Relaxed point defects in La12Ni6Ag (Im-3)

Each is one defect in a periodic cell, named by the atoms that it adds and removes. Nearby atoms may have rearranged, and its site needn't be the most stable one. Unless it was free, the lattice is the bulk crystal's, which may come from another functional.

One interstitial H atom (Ag2HLa24Ni12), relaxed in r2SCAN with the lattice free:
39
Lattice="-10.1591 0.0236 -0.0236 0.0236 -10.1591 -0.0236 0.0236 0.0236 10.1591" pbc="T T T"
Ag 0.012 -10.132 -0.008
La -8.25 -6.982 0.021
La -1.78 -7.011 -0.009
Ni -3.766 -5.047 -0.015
La -8.319 -3.144 0.022
La -1.891 -3.11 -0.008
Ni -5.095 -1.27 -0.007
Ni 0.011 -5.055 1.313
La -7.027 -10.107 1.76
La -3.125 -10.108 1.871
La -5.033 -6.876 1.872
La -5.087 -3.145 1.93
La -0.019 -8.28 3.187
La -1.926 -5.047 3.188
La 0.011 -1.851 3.153
La -8.184 -5.025 3.275
Ni -5.063 -10.1 3.746
La -6.961 -8.151 5.014
La -6.915 -1.829 5.037
Ni -8.854 -10.08 5.113
Ni -1.286 -10.109 5.075
La -3.272 -8.145 5.068
Ni -10.079 -6.294 5.072
Ag -5.063 -5.024 5.067
Ni 0.019 -3.727 5.09
La -3.185 -1.887 5.091
Ni -5.068 -10.039 6.337
La -1.868 -4.994 6.919
La -0.018 -8.211 7.025
La -8.19 -4.971 6.965
La 0.012 -1.741 7.054
H -7.594 -7.554 7.597
La -5.011 -6.921 8.194
La -5.064 -3.232 8.188
La -7.021 0.022 8.254
La -3.184 0.021 8.323
Ni -10.119 -5.069 8.858
Ni -5.109 -8.815 10.123
Ni -6.333 -5.029 10.082
